Relaxed structures from a DFT study of one HCl molecule in hydrogenated amorphous carbon (a-C:H) with 36% H (modelled as C96H54)

They can include metastable forms, forms that only their symmetry keeps from distorting, and reference structures, such as a clean host or a free molecule. Many lattices were held, and may come from another functional. Learned potentials proposed many of the starting structures, and made any amorphous part.

A cell of the film with one added HCl (96 C, 1 Cl and 55 H atoms), relaxed in r2SCAN+rVV10:
152
Lattice="10.7473 0.3536 -0.4012 0.3643 10.5451 0.0131 -0.4098 0.0125 10.3852" pbc="T T T"
C 9.979 5.834 -0.071
H 1.193 2.874 -0.002
C 3.379 7.964 0.114
C 6.39 5.538 0.24
C 7.708 5.851 0.231
C 0.429 8.018 0.193
C 9.788 10.374 0.162
H 3.527 2.244 0.308
H 5.836 2.488 0.313
C 8.085 8.368 0.354
H 1.219 4.995 0.462
H 10.564 1.633 0.557
H 3.828 3.954 0.619
H 2.631 6.083 0.746
C 10.304 8.105 0.759
C 6.668 8.793 0.751
H 8.854 1.749 0.919
C 5.452 6.631 0.862
C 9.724 1.081 0.997
C 8.269 6.978 1.02
C 9.267 9.156 0.982
C 9.778 6.751 1.121
H 3.25 8.341 1.132
H 6.69 9.773 1.246
H 4.636 6.143 1.404
C 6.198 7.67 1.754
H 4.21 1.347 2.197
C 7.516 7.156 2.277
H 1.735 1.812 2.406
C 8.888 9.38 2.419
C 9.97 0.878 2.51
C 10.271 6.287 2.474
H 3.537 3.728 2.711
H 1.332 7.831 2.686
H 0.312 5.186 2.813
H 4.86 9.097 2.79
H 7.416 6.237 2.867
H 9.741 1.847 2.972
C 5.545 8.269 3.009
H 5.833 2.846 3.133
C 8.043 8.285 3.146
C 9.328 10.438 3.121
C 1.771 1.007 3.15
H 10.606 3.853 3.229
C 4.374 1.26 3.279
H 4.484 5.82 3.326
C 0.669 0.266 3.376
H 5.093 0.447 3.423
H 8.052 3.817 3.466
Cl 2.304 7.614 3.521
H 7.759 2.047 3.556
H 4.965 7.534 3.572
C 3.954 3.7 3.725
C 9.975 6.719 3.733
C 4.996 2.569 3.787
C 6.745 8.71 3.82
C 3.039 0.943 4.006
C 4.674 4.983 3.984
H 1.867 3.371 4.107
C 9.058 7.802 4.146
H 1.122 10.031 4.147
C 10.087 3.937 4.174
C 8.742 3.931 4.294
C 7.679 1.412 4.421
H 3.45 10.475 4.449
C 8.647 10.767 4.406
C 2.782 3.362 4.71
C 10.668 6.167 4.907
C 5.583 5.05 4.957
C 6.826 9.242 5.032
H 6.179 5.95 5.122
C 2.937 1.925 5.229
C 5.456 2.493 5.253
H 2.25 5.316 5.261
C 9.203 8.544 5.272
H 0.816 1.505 5.384
C 10.653 4.648 5.382
C 6.751 1.683 5.527
C 8.211 9.689 5.476
C 8.355 4.22 5.665
H 5.959 9.426 5.666
H 6.374 0.708 5.777
C 2.478 4.397 5.81
H 0.461 8.844 5.78
C 5.743 3.898 5.893
C 10.556 8.505 5.948
C 1.695 1.537 6.034
C 4.273 1.859 6.064
C 0.286 6.722 6.226
H 4.463 0.791 6.252
C 9.475 4.584 6.338
H 10.106 10.826 6.31
H 1.826 0.529 6.465
C 7.175 3.809 6.509
C 1.214 3.985 6.571
H 3.663 5.881 6.72
C 7.383 2.289 6.882
C 3.46 4.837 6.946
C 8.217 10.118 7.023
C 1.51 2.534 7.132
C 4.765 4.061 7.145
H 5.275 6.674 7.102
C 9.184 0.342 7.241
H 7.401 5.767 7.235
C 8.876 1.855 7.322
C 4.246 2.608 7.433
C 0.773 6.309 7.471
H 8.302 9.137 7.505
C 9.84 2.743 7.66
C 7.165 4.783 7.664
C 9.629 4.272 7.813
C 1.17 4.941 7.789
C 7.078 10.782 7.813
C 6.482 1.569 7.92
C -0.004 8.445 7.855
C 2.818 2.489 7.982
C 5.357 6.338 8.143
C 5.706 4.841 8.192
C 10.386 9.912 8.152
C 0.545 2.134 8.3
C 2.612 4.861 8.301
H 2.782 1.469 8.403
C 0.567 7.252 8.417
H 6.45 10.104 8.372
H 6.224 6.877 8.534
H 0.749 1.089 8.565
C 5.153 2.039 8.569
C 8.313 4.456 8.63
H 4.708 1.095 8.914
C 0.223 4.426 8.893
H 8.123 3.448 9.023
C 4.181 6.684 8.972
H 5.814 8.707 9.022
C 2.53 3.471 9.075
C 3.013 6.045 9.107
C 1.004 3.176 9.348
C 5.738 4.333 9.656
H 7.829 8.334 9.653
C 10.589 9.847 9.682
C 4.955 3.021 9.849
H 6.712 3.88 9.765
C 8.414 5.345 9.83
C 0.726 6.911 9.844
H 2.662 8.759 9.791
H 8.585 10.675 9.849
H 4.675 9.696 9.922
C 5.282 8.786 9.971
C 0.131 5.422 10.086
C 4.39 7.577 10.147
C 3.473 3.19 10.229
C 2.205 6.709 10.216
H 0.73 10.101 10.337

A cell of the film with one added HCl (96 C, 1 Cl and 55 H atoms), relaxed in r2SCAN+rVV10:
152
Lattice="10.7473 0.3536 -0.4012 0.3643 10.5451 0.0131 -0.4098 0.0125 10.3852" pbc="T T T"
C 3.887 3.305 -0.128
C 9.969 5.798 -0.054
H 1.177 2.86 0.019
C 3.368 7.861 0.167
C 0.403 7.981 0.206
C 9.743 10.325 0.192
C 6.394 5.484 0.261
C 7.707 5.804 0.257
H 5.796 2.479 0.354
C 8.066 8.313 0.389
Cl 2.786 0.362 0.492
H 3.514 2.522 0.524
H 3.905 4.222 0.474
H 1.198 4.956 0.466
H 10.536 1.576 0.597
H 2.601 5.972 0.736
C 10.287 8.064 0.773
C 6.646 8.727 0.777
C 5.447 6.557 0.887
C 9.708 1.011 1.046
H 8.838 1.683 1.021
C 9.241 9.103 1.012
C 9.775 6.713 1.142
C 8.261 6.925 1.054
H 3.229 8.204 1.196
H 6.651 9.71 1.267
H 4.636 6.06 1.428
H 2.159 0.263 1.672
C 6.179 7.602 1.781
H 4.221 1.292 2.258
C 7.499 7.095 2.309
C 10.298 6.281 2.489
C 8.865 9.319 2.452
C 9.993 0.768 2.554
H 3.535 3.658 2.732
H 1.52 1.902 2.831
H 0.367 5.209 2.83
H 4.864 9.069 2.771
H 7.403 6.176 2.899
H 9.842 1.742 3.037
C 5.51 8.218 3.024
H 5.825 2.788 3.173
H 10.576 3.869 3.22
C 8.012 8.228 3.179
C 9.317 10.366 3.164
C 0.696 0.057 3.339
C 1.731 0.932 3.294
C 4.374 1.208 3.335
H 4.445 5.773 3.355
H 5.093 0.397 3.486
H 8.035 3.784 3.478
H 7.777 2.002 3.595
H 4.89 7.511 3.584
C 9.983 6.699 3.747
C 4.989 2.518 3.831
C 3.943 3.643 3.751
C 6.71 8.65 3.85
H 1.222 9.619 3.802
C 4.649 4.934 4.008
C 3.045 0.874 4.076
H 1.856 3.325 4.145
C 10.073 3.918 4.176
C 9.033 7.751 4.176
C 8.727 3.901 4.303
C 8.625 10.708 4.439
C 7.673 1.362 4.454
H 3.479 10.411 4.527
C 2.776 3.309 4.739
C 10.681 6.144 4.914
C 5.562 5.008 4.978
H 6.146 5.915 5.144
C 6.792 9.186 5.061
C 2.931 1.876 5.277
C 5.448 2.452 5.291
H 2.247 5.267 5.266
C 9.174 8.49 5.305
H 0.805 1.456 5.428
C 10.644 4.622 5.387
C 8.177 9.634 5.508
C 6.743 1.642 5.56
C 8.345 4.18 5.677
H 5.927 9.376 5.696
H 6.365 0.668 5.811
C 2.472 4.353 5.826
H 0.416 8.837 5.787
C 5.733 3.858 5.917
C 10.539 8.477 5.962
C 1.685 1.495 6.078
C 4.267 1.821 6.109
C 0.29 6.7 6.236
H 4.46 0.755 6.306
C 9.466 4.55 6.346
H 10.066 10.788 6.327
H 1.813 0.491 6.519
C 7.166 3.774 6.527
C 1.201 3.951 6.583
H 3.655 5.844 6.726
C 7.369 2.255 6.912
C 3.449 4.802 6.958
H 5.266 6.636 7.126
C 8.181 10.078 7.054
C 1.498 2.503 7.163
C 4.756 4.026 7.169
H 7.39 5.738 7.243
C 9.516 10.849 7.275
C 8.859 1.82 7.351
C 4.234 2.579 7.469
C 0.762 6.282 7.482
C 10.724 8.765 7.467
H 8.268 9.103 7.545
C 9.828 2.708 7.68
C 7.159 4.753 7.675
C 9.619 4.24 7.822
C 1.153 4.912 7.794
C 7.045 10.749 7.845
C 6.462 1.539 7.955
C 2.808 2.464 8.019
C 5.703 4.805 8.21
C 5.346 6.296 8.165
C 10.341 9.869 8.166
C 0.533 2.106 8.328
C 2.591 4.832 8.298
H 2.771 1.448 8.443
C 0.551 7.219 8.432
H 6.415 10.074 8.407
H 0.741 1.065 8.602
C 5.133 2.015 8.61
C 8.306 4.428 8.64
H 6.21 6.834 8.56
C 0.207 4.398 8.901
H 4.687 1.074 8.96
H 8.118 3.419 9.029
C 4.166 6.629 8.993
C 2.517 3.463 9.095
C 2.992 6.003 9.108
H 5.83 8.589 9.052
C 0.989 3.156 9.368
C 5.756 4.293 9.671
H 7.812 8.278 9.689
C 10.528 9.802 9.689
H 6.727 3.835 9.773
C 8.407 5.309 9.846
C 4.944 3.018 9.878
C 0.707 6.874 9.859
H 2.636 8.667 9.874
H 4.683 9.61 9.897
H 8.525 10.646 9.904
C 5.277 8.7 9.986
C 0.112 5.389 10.094
C 2.187 6.633 10.23
C 4.378 7.5 10.181
H 0.653 10.069 10.321

A cell of the film with one added HCl (96 C, 1 Cl and 55 H atoms), relaxed in r2SCAN+rVV10:
152
Lattice="10.3163 0.1272 0.0438 0.1271 10.4999 -0.0639 0.0438 -0.0637 10.2282" pbc="T T T"
C 4.465 6.601 0.027
C 3.798 0.324 0.078
C 6.371 8.514 0.088
C 8.228 10.04 0.134
C 5.032 4.104 0.249
C 9.695 10.379 0.233
H 9.636 0.956 0.434
H 6.408 1.633 0.543
H 3.891 7.404 0.496
C 0.981 8.39 0.74
C 2.275 9.201 0.847
H 8.82 2.929 0.908
C 4.751 0.368 1.029
H 3.823 2.568 0.96
C 4.481 5.419 0.975
C 8.822 6.758 1.045
C 7.8 5.583 1.215
C 5.622 1.606 1.296
C 4.809 2.927 1.272
C 2.983 5.213 1.305
C 10.184 6.314 1.414
C 6.548 6.44 1.434
C 0.977 6.961 1.396
H 0.264 1.738 1.511
C 10.224 9.573 1.457
H 7.245 3.03 1.649
C 6.493 9.005 1.561
C 7.785 9.941 1.595
H 0.284 4.086 1.692
C 5.151 9.673 1.808
C 8.309 3.093 1.863
C 5.348 5.837 2.079
C 2.184 6.382 2.082
C 10.038 5.037 2.201
C 8.441 7.661 2.198
C 8.92 9.066 2.161
C 2.732 9.549 2.2
H 2.331 3.277 2.32
C 8.483 4.587 2.298
H 2.888 7.188 2.272
C 6.928 7.689 2.259
C 3.049 4.1 2.448
H 4.85 6.731 2.441
C 10.241 1.496 2.529
C 4.122 9.147 2.486
C 7.587 0.685 2.629
C 6.253 1.353 2.628
C 4.46 3.536 2.649
C 0.465 10.385 2.603
C 8.704 1.874 2.783
C 1.87 10.115 3.048
H 8.818 7.191 3.107
H 0.502 1.949 3.204
C 5.27 4.826 3.233
H 4.298 8.311 3.158
H 8.987 9.3 3.218
H 6.568 7.611 3.295
C 0.344 5.216 3.526
C 1.756 5.815 3.485
H 7.675 0.18 3.595
H 10.231 10.227 3.553
C 5.587 1.627 3.768
C 4.428 2.516 3.763
C 7.99 4.701 3.788
C 2.831 4.807 3.806
H 4.047 6.54 3.851
H 10.04 6.149 3.972
C 4.19 5.5 4.142
H 8.179 5.727 4.08
H 6.409 3.374 4.232
C 6.468 4.45 4.192
H 1.771 6.647 4.194
C 8.657 2.247 4.311
C 0.119 4.024 4.377
C 2.286 10.29 4.491
H 3.205 0.107 4.562
C 8.966 3.768 4.614
H 9.49 1.673 4.749
C 3.55 2.647 4.777
C 1.117 3.345 4.949
C 2.547 3.767 4.882
H 6.323 0.108 5.035
H 1.57 0.582 5.033
C 6.207 1.191 5.073
H 4.17 8.409 5.193
H 8.88 8.73 5.201
C 7.49 1.949 5.293
C 2.155 9.021 5.285
H 9.12 6.567 5.4
C 4.749 5.529 5.534
H 7.273 9.404 5.518
H 3.586 1.969 5.628
H 0.904 2.47 5.562
C 5.958 4.926 5.619
C 3.175 8.187 5.586
H 1.161 8.78 5.669
H 5.551 1.405 5.923
H 2.755 4.241 5.861
C 8.26 6.414 6.042
C 8.088 8.825 5.952
C 8.7 3.826 6.126
C 7.654 2.746 6.349
C 7.595 7.494 6.419
H 1.029 5.479 6.472
H 9.624 3.561 6.649
C 3.093 7.106 6.554
C 4.006 6.079 6.667
C 8.146 5.133 6.771
C 6.622 4.733 6.997
C 0.916 6.23 7.25
H 5.707 8.007 7.33
C 8.55 9.439 7.269
H 8.613 10.533 7.252
C 6.806 3.275 7.389
C 1.92 7.166 7.464
H 9.536 9.04 7.519
C 6.715 7.708 7.649
H 4.011 4.292 7.809
H 2.631 9.969 7.928
C 4.276 5.354 7.973
C 8.912 5.473 8.066
C 10.079 6.427 8.061
C 7.46 8.955 8.246
C 5.871 5.302 8.259
H 3.84 8.785 8.322
H 6.732 9.777 8.299
Cl 1.109 1.982 8.458
H 9.32 4.53 8.456
C 1.826 8.087 8.528
C 2.856 9.162 8.647
C 6.646 3.042 8.695
C 6.591 6.556 8.719
H 6.962 2.105 9.142
C 7.968 6.063 9.118
C 10.005 7.321 9.128
H 1.402 1.085 9.34
C 3.605 5.796 9.264
C 6.282 4.271 9.506
H 1.956 4.415 9.545
C 0.797 7.96 9.474
H 10.287 10.091 9.544
H 3.774 1.096 9.6
H 4.334 3.771 9.733
C 7.818 8.642 9.695
C 8.688 7.265 9.841
H 5.738 9.114 9.776
H 7.61 0.259 9.873
H 8.419 4.131 9.928
C 2.676 5.095 9.994
C 2.998 9.682 10.032
C 7.657 4.892 10.068
C 5.989 6.995 10.151

A cell of the film with one added HCl (96 C, 1 Cl and 55 H atoms), relaxed in r2SCAN+rVV10:
152
Lattice="10.3163 0.1272 0.0438 0.1271 10.4999 -0.0639 0.0438 -0.0637 10.2282" pbc="T T T"
C 4.461 6.599 0.009
C 6.38 8.516 0.07
C 8.249 10.028 0.127
C 3.656 0.362 0.186
C 5.043 4.104 0.231
C 9.714 10.371 0.241
H 9.652 0.947 0.446
H 6.343 1.595 0.48
H 3.881 7.401 0.472
C 0.959 8.36 0.77
H 3.814 2.605 0.95
H 8.861 2.934 0.904
C 2.247 9.155 0.892
C 4.701 0.371 1.044
C 4.482 5.419 0.959
C 8.818 6.748 1.053
C 7.794 5.579 1.216
C 5.593 1.601 1.271
C 4.809 2.938 1.254
C 2.982 5.206 1.292
C 10.175 6.294 1.42
C 6.543 6.443 1.424
C 0.964 6.941 1.408
H 0.295 1.705 1.513
C 6.493 9.008 1.542
C 10.221 9.56 1.475
H 7.268 3.004 1.607
C 7.788 9.941 1.582
H 0.282 4.068 1.696
C 8.326 3.085 1.848
C 5.146 9.66 1.784
C 5.343 5.843 2.065
C 2.182 6.372 2.073
C 10.036 5.021 2.2
C 6.921 7.693 2.247
C 8.434 7.659 2.199
C 8.912 9.064 2.165
C 2.723 9.512 2.236
H 2.34 3.275 2.315
C 8.482 4.577 2.294
H 2.885 7.182 2.255
C 3.054 4.101 2.437
H 4.838 6.734 2.423
C 10.258 1.48 2.531
C 4.13 9.14 2.495
C 7.592 0.69 2.606
C 6.261 1.362 2.583
C 4.466 3.545 2.632
C 0.464 10.367 2.624
C 8.72 1.869 2.771
H 8.803 7.191 3.114
C 1.867 10.091 3.08
H 0.517 1.937 3.206
C 5.274 4.833 3.221
H 4.336 8.33 3.189
H 8.965 9.301 3.222
H 6.553 7.62 3.281
C 0.35 5.21 3.52
C 1.761 5.811 3.478
H 7.653 0.191 3.577
H 10.219 10.219 3.57
C 5.606 1.647 3.721
C 4.435 2.519 3.73
C 7.996 4.696 3.781
C 2.838 4.806 3.797
H 4.048 6.545 3.844
H 10.045 6.144 3.965
C 4.193 5.504 4.134
H 8.187 5.724 4.067
H 6.408 3.378 4.222
C 6.472 4.454 4.184
H 1.776 6.645 4.184
C 8.679 2.25 4.299
C 0.132 4.023 4.372
C 2.279 10.286 4.521
H 3.197 0.105 4.595
C 8.982 3.769 4.605
H 9.51 1.676 4.736
C 3.557 2.638 4.746
C 1.129 3.344 4.944
C 2.559 3.761 4.867
C 6.218 1.25 5.029
H 6.268 0.161 5.082
H 1.56 0.582 5.052
H 4.165 8.42 5.223
H 8.853 8.743 5.165
C 7.513 1.966 5.269
C 2.148 9.023 5.322
H 9.126 6.579 5.386
C 4.752 5.533 5.527
H 3.591 1.953 5.588
H 0.916 2.473 5.563
C 5.961 4.928 5.609
C 3.172 8.191 5.616
H 7.27 9.443 5.558
H 1.155 8.779 5.707
H 5.562 1.586 5.82
H 2.779 4.227 5.847
C 8.088 8.834 5.944
C 8.267 6.422 6.029
C 8.719 3.833 6.117
C 7.676 2.752 6.336
C 7.592 7.498 6.402
H 1.042 5.472 6.482
H 9.645 3.579 6.642
C 3.096 7.105 6.577
C 4.009 6.075 6.666
C 8.154 5.141 6.757
C 6.632 4.736 6.983
C 0.923 6.216 7.266
H 5.728 8.044 7.347
C 8.606 9.402 7.263
H 8.69 10.495 7.267
C 6.829 3.283 7.378
C 1.924 7.154 7.493
H 9.588 8.974 7.476
Cl 4.789 0.557 7.583
C 6.732 7.709 7.645
H 4.031 4.277 7.793
C 4.286 5.34 7.963
H 2.472 9.996 8.008
C 8.908 5.466 8.061
C 10.082 6.408 8.07
C 5.881 5.3 8.248
C 7.515 8.929 8.244
H 3.755 8.87 8.313
H 6.815 9.762 8.283
H 9.303 4.515 8.444
C 1.806 8.067 8.563
C 6.687 3.056 8.685
C 6.596 6.554 8.709
C 2.772 9.184 8.69
H 4.615 0.381 8.88
H 7.019 2.125 9.133
C 7.968 6.057 9.117
C 10.001 7.293 9.144
C 3.607 5.779 9.25
C 6.298 4.273 9.497
H 1.962 4.39 9.53
C 0.781 7.93 9.503
H 10.329 10.093 9.563
H 4.354 3.768 9.708
C 7.842 8.625 9.694
H 5.759 9.119 9.744
C 8.688 7.248 9.849
H 7.637 0.243 9.852
H 3.412 1.233 9.921
H 8.426 4.135 9.934
C 2.679 5.077 9.981
C 7.66 4.893 10.068
C 5.987 6.997 10.135
C 2.926 9.668 10.085

A cell of the film with one added HCl (96 C, 1 Cl and 55 H atoms), relaxed in r2SCAN+rVV10:
152
Lattice="10.3163 0.1272 0.0438 0.1271 10.4999 -0.0639 0.0438 -0.0637 10.2282" pbc="T T T"
C 4.421 6.59 0.015
C 3.741 0.313 0.083
C 6.327 8.506 0.078
C 8.188 10.03 0.126
C 4.991 4.093 0.239
C 9.654 10.37 0.228
H 9.603 0.945 0.434
H 6.362 1.62 0.534
H 3.846 7.393 0.481
C 0.937 8.378 0.734
C 2.237 9.178 0.845
H 8.783 2.92 0.898
C 4.704 0.358 1.023
H 3.78 2.559 0.951
C 4.438 5.409 0.964
C 8.778 6.748 1.034
C 7.756 5.573 1.203
C 5.577 1.595 1.288
C 4.766 2.917 1.262
C 2.939 5.201 1.294
C 10.14 6.301 1.401
C 6.505 6.43 1.422
C 0.932 6.948 1.385
H 0.228 1.72 1.5
C 10.183 9.561 1.451
H 7.205 3.016 1.633
C 6.451 8.995 1.552
C 7.743 9.931 1.586
H 0.241 4.073 1.684
C 5.11 9.662 1.801
C 8.268 3.083 1.851
C 5.304 5.828 2.067
C 2.14 6.371 2.069
C 9.995 5.026 2.189
C 6.885 7.679 2.248
C 8.398 7.651 2.188
C 8.878 9.055 2.153
C 2.692 9.529 2.197
H 2.289 3.267 2.312
C 8.44 4.576 2.285
H 2.844 7.178 2.256
C 3.006 4.09 2.438
H 4.806 6.721 2.428
C 10.202 1.484 2.518
C 4.085 9.134 2.484
C 7.545 0.675 2.62
C 6.211 1.343 2.619
C 4.418 3.527 2.64
C 0.425 10.373 2.596
C 8.663 1.863 2.771
C 1.831 10.101 3.041
H 8.775 7.179 3.097
H 0.462 1.937 3.194
C 5.227 4.818 3.222
H 4.266 8.298 3.155
H 8.943 9.288 3.21
H 6.524 7.6 3.284
C 0.301 5.209 3.513
C 1.713 5.807 3.473
H 10.19 10.215 3.546
H 7.634 0.171 3.586
C 5.547 1.62 3.759
C 4.386 2.508 3.754
C 7.946 4.692 3.776
C 2.788 4.799 3.795
H 4.004 6.533 3.84
H 9.997 6.144 3.958
C 4.147 5.492 4.131
H 8.136 5.719 4.066
H 6.367 3.365 4.221
C 6.425 4.442 4.182
H 1.729 6.64 4.181
C 8.617 2.239 4.299
C 0.076 4.017 4.363
C 2.246 10.284 4.484
H 3.164 0.102 4.554
C 8.923 3.761 4.6
H 9.451 1.668 4.735
C 3.508 2.64 4.768
C 1.073 3.337 4.932
C 2.503 3.759 4.87
H 6.279 0.101 5.03
H 1.529 0.58 5.021
C 6.166 1.185 5.066
H 4.13 8.409 5.191
H 8.853 8.719 5.199
C 7.451 1.94 5.283
C 2.115 9.018 5.281
H 9.079 6.559 5.389
H 0.86 2.463 5.546
C 4.706 5.523 5.523
H 7.245 9.398 5.498
H 3.545 1.962 5.619
C 5.914 4.918 5.608
C 3.136 8.185 5.584
H 1.12 8.771 5.66
H 5.511 1.404 5.914
H 2.707 4.233 5.85
C 8.054 8.819 5.942
C 8.218 6.408 6.03
C 8.659 3.823 6.112
C 7.617 2.739 6.34
C 7.555 7.489 6.409
H 0.997 5.466 6.473
C 3.052 7.102 6.549
H 9.587 3.567 6.631
C 3.963 6.072 6.657
C 8.102 5.127 6.758
C 6.58 4.725 6.985
C 0.878 6.222 7.246
H 8.544 10.534 7.234
H 5.665 8 7.319
C 8.504 9.437 7.262
C 6.767 3.268 7.378
C 1.879 7.162 7.46
H 9.494 9.05 7.517
C 6.673 7.702 7.638
H 3.971 4.283 7.794
C 4.234 5.345 7.961
H 2.494 10.024 7.973
C 8.869 5.466 8.054
C 10.037 6.419 8.051
H 10.305 1.369 8.219
C 5.829 5.293 8.247
C 7.415 8.948 8.238
H 3.758 8.861 8.254
H 6.686 9.768 8.293
Cl 0.901 2.105 8.445
H 9.278 4.524 8.441
C 1.777 8.088 8.519
C 2.779 9.19 8.639
C 6.605 3.035 8.684
C 6.548 6.548 8.707
H 6.916 2.096 9.133
C 7.925 6.054 9.107
C 9.961 7.312 9.119
C 3.563 5.784 9.252
C 6.24 4.263 9.495
H 1.899 4.418 9.533
C 0.751 7.952 9.467
H 10.264 10.081 9.549
H 3.684 1.091 9.617
H 4.295 3.76 9.722
C 7.775 8.633 9.686
C 8.644 7.256 9.831
H 5.693 9.106 9.769
H 7.567 0.25 9.867
H 8.378 4.123 9.916
C 2.633 5.084 9.983
C 2.955 9.663 10.035
C 7.615 4.884 10.056
C 5.945 6.986 10.14

A cell of the film with one added HCl (96 C, 1 Cl and 55 H atoms), relaxed in r2SCAN+rVV10:
152
Lattice="10.3163 0.1272 0.0438 0.1271 10.4999 -0.0639 0.0438 -0.0637 10.2282" pbc="T T T"
C 4.551 6.584 0.021
C 3.869 0.303 0.081
C 6.459 8.496 0.08
C 8.321 10.021 0.124
C 5.116 4.085 0.243
C 9.788 10.362 0.226
H 9.73 0.937 0.433
H 6.489 1.612 0.534
H 3.978 7.387 0.488
C 1.066 8.367 0.737
C 2.366 9.167 0.845
H 8.912 2.909 0.901
C 4.832 0.348 1.022
H 3.907 2.55 0.953
C 4.567 5.402 0.969
C 8.907 6.737 1.038
C 7.884 5.563 1.207
C 5.704 1.586 1.288
C 4.893 2.908 1.264
C 3.069 5.197 1.302
C 10.269 6.291 1.408
C 6.634 6.422 1.427
C 1.061 6.939 1.391
C 10.313 9.552 1.45
H 0.357 1.711 1.505
H 7.333 3.006 1.637
C 6.582 8.987 1.551
C 7.873 9.922 1.584
H 0.369 4.063 1.692
C 5.24 9.653 1.8
C 8.397 3.072 1.854
C 5.434 5.819 2.072
C 2.268 6.364 2.079
C 10.122 5.016 2.197
C 8.528 7.642 2.19
C 9.008 9.047 2.152
C 2.822 9.519 2.197
H 2.416 3.26 2.312
C 8.568 4.566 2.29
H 2.97 7.173 2.268
C 7.015 7.671 2.25
C 3.134 4.082 2.442
H 4.937 6.713 2.434
C 10.33 1.472 2.522
C 4.215 9.125 2.484
C 7.673 0.665 2.62
C 6.338 1.333 2.618
C 4.545 3.518 2.642
C 0.555 10.361 2.597
C 8.792 1.853 2.774
C 1.961 10.09 3.042
H 8.904 7.172 3.1
H 0.59 1.924 3.2
C 5.355 4.808 3.226
H 4.398 8.292 3.157
H 9.073 9.281 3.209
H 6.654 7.595 3.287
C 0.427 5.2 3.522
C 1.84 5.797 3.482
H 10.322 10.202 3.547
H 7.76 0.16 3.585
C 5.673 1.607 3.759
C 4.513 2.497 3.754
C 8.073 4.681 3.779
C 2.916 4.788 3.8
H 4.13 6.522 3.843
H 10.123 6.135 3.964
C 4.274 5.482 4.135
H 8.263 5.708 4.07
H 6.492 3.355 4.226
C 6.551 4.432 4.186
H 1.856 6.628 4.191
C 8.742 2.227 4.303
C 0.202 4.007 4.371
C 2.376 10.271 4.485
H 3.295 0.087 4.556
C 9.049 3.749 4.604
H 9.574 1.653 4.742
C 3.635 2.626 4.769
C 1.2 3.325 4.938
C 2.631 3.746 4.874
H 6.409 0.087 5.024
H 1.659 0.565 5.024
C 6.292 1.17 5.064
H 4.258 8.395 5.193
H 8.966 8.711 5.192
C 7.574 1.929 5.284
C 2.243 9.005 5.282
H 9.202 6.548 5.39
H 0.985 2.438 5.534
C 4.832 5.512 5.527
H 7.36 9.387 5.511
H 3.672 1.946 5.618
C 6.041 4.909 5.612
C 3.264 8.172 5.585
H 1.248 8.762 5.662
H 5.636 1.383 5.913
H 2.844 4.224 5.85
C 8.175 8.807 5.944
C 8.343 6.396 6.034
C 8.779 3.809 6.115
C 7.734 2.728 6.339
C 7.679 7.476 6.412
H 1.117 5.471 6.455
H 9.701 3.539 6.636
C 3.179 7.091 6.551
C 4.09 6.061 6.661
C 8.228 5.115 6.762
C 6.705 4.715 6.99
C 1.005 6.208 7.248
H 8.702 10.513 7.244
H 5.793 7.991 7.325
C 8.638 9.419 7.262
C 6.887 3.257 7.38
C 2.007 7.15 7.462
H 9.625 9.02 7.511
C 6.801 7.69 7.642
H 4.1 4.273 7.804
H 1.293 3.179 7.871
C 4.361 5.337 7.967
H 2.614 10.009 7.97
C 8.994 5.452 8.057
C 10.165 6.402 8.055
C 7.548 8.936 8.239
C 5.956 5.284 8.252
H 3.883 8.853 8.253
H 6.821 9.758 8.293
Cl 1.09 2.046 8.445
H 9.395 4.505 8.448
C 1.904 8.076 8.521
C 2.904 9.179 8.638
C 6.727 3.023 8.685
C 6.676 6.537 8.711
H 7.034 2.082 9.132
C 8.052 6.042 9.111
C 10.091 7.296 9.124
C 3.691 5.779 9.259
C 6.366 4.252 9.499
C 0.88 7.937 9.471
H 10.392 10.085 9.541
H 3.811 1.082 9.617
H 2.031 4.407 9.557
H 4.418 3.753 9.728
C 7.907 8.623 9.687
C 8.773 7.243 9.834
H 5.826 9.096 9.768
H 7.704 0.24 9.862
H 8.503 4.109 9.922
C 2.762 5.083 9.993
C 3.082 9.654 10.034
C 7.741 4.872 10.06
C 6.075 6.977 10.144
